Relaxed point defects in MgTe (P63/mmc)

Each is one defect in a periodic cell, named by the atoms that it adds and removes. Nearby atoms may have rearranged, and its site needn't be the most stable one. Unless it was free, the lattice is the bulk crystal's, which may come from another functional.

Li in place of one Mg atom (LiMg47Te48, charge -1), relaxed in r2SCAN+rVV10:
96
Lattice="0 0 13.6785 12.5724 7.2587 0 0 14.5174 0" pbc="T T T"
Li 0.001 0.006 -0.001
Mg 2.075 3.59 0.002
Mg 6.286 3.629 0.001
Mg 0 7.259 0.001
Mg 4.191 7.26 0.001
Mg 8.427 7.259 0.002
Mg 2.073 10.924 0.003
Mg 6.287 10.888 0.001
Mg 10.5 10.853 -0.001
Mg 4.148 14.517 -0.001
Mg 8.383 14.516 0
Mg 10.499 18.187 0.001
Te 4.188 2.417 1.714
Te 2.09 6.049 1.706
Te 6.283 6.044 1.706
Te 10.459 6.04 1.735
Te 4.193 9.68 1.706
Te 8.38 9.676 1.714
Te 12.568 9.699 1.734
Te 2.111 13.295 1.735
Te 6.284 13.302 1.705
Te 10.479 13.31 1.706
Te 8.376 16.938 1.705
Te 12.57 16.937 1.715
Mg 0.002 0.001 3.332
Mg 2.073 3.626 3.412
Mg 6.28 3.625 3.414
Mg 8.396 7.238 3.412
Mg 0.001 7.265 3.415
Mg 4.192 7.26 3.409
Mg 2.106 10.909 3.412
Mg 6.293 10.885 3.415
Mg 10.502 10.889 3.412
Mg 4.179 14.496 3.411
Mg 8.384 14.517 3.409
Mg 10.465 18.171 3.411
Te 4.187 4.846 5.125
Te 8.365 4.829 5.148
Te 0.005 4.859 5.149
Te 2.107 8.472 5.124
Te 6.289 8.461 5.124
Te 10.487 8.469 5.131
Te 0.003 12.106 5.132
Te 4.211 12.089 5.15
Te 8.391 12.105 5.124
Te 2.093 15.723 5.13
Te 6.293 15.719 5.125
Te 10.472 15.732 5.124
Mg 0 0 6.84
Mg 2.094 3.623 6.841
Mg 6.286 3.629 6.84
Mg 0.001 7.258 6.84
Mg 4.19 7.26 6.841
Mg 8.388 7.259 6.84
Mg 2.093 10.891 6.841
Mg 6.286 10.888 6.84
Mg 10.48 10.885 6.84
Mg 4.186 14.517 6.84
Mg 8.383 14.516 6.839
Mg 10.478 18.153 6.84
Te 4.207 2.428 8.532
Te 8.362 9.686 8.531
Te 12.571 9.669 8.549
Te 2.086 13.308 8.549
Te 12.568 16.916 8.531
Te 2.101 6.044 8.556
Te 6.28 6.056 8.555
Te 10.48 6.053 8.551
Te 4.182 9.67 8.557
Te 6.284 13.315 8.556
Te 10.466 13.304 8.556
Te 8.386 16.929 8.555
Mg -0.001 -0.002 10.348
Mg 2.108 3.605 10.269
Mg 6.293 3.633 10.266
Mg 0 7.252 10.265
Mg 4.19 7.259 10.271
Mg 8.395 7.279 10.269
Mg 2.071 10.887 10.269
Mg 6.28 10.891 10.266
Mg 10.467 10.868 10.267
Mg 4.177 14.537 10.269
Mg 8.382 14.516 10.272
Mg 10.5 18.149 10.269
Te 10.462 8.482 11.945
Te 0.006 12.076 11.946
Te 2.116 15.737 11.946
Te 0.004 4.839 11.965
Te 4.197 4.838 11.975
Te 8.385 4.841 11.967
Te 2.094 8.466 11.974
Te 6.29 8.473 11.974
Te 4.192 12.1 11.966
Te 8.381 12.096 11.974
Te 6.29 15.732 11.975
Te 10.483 15.727 11.975
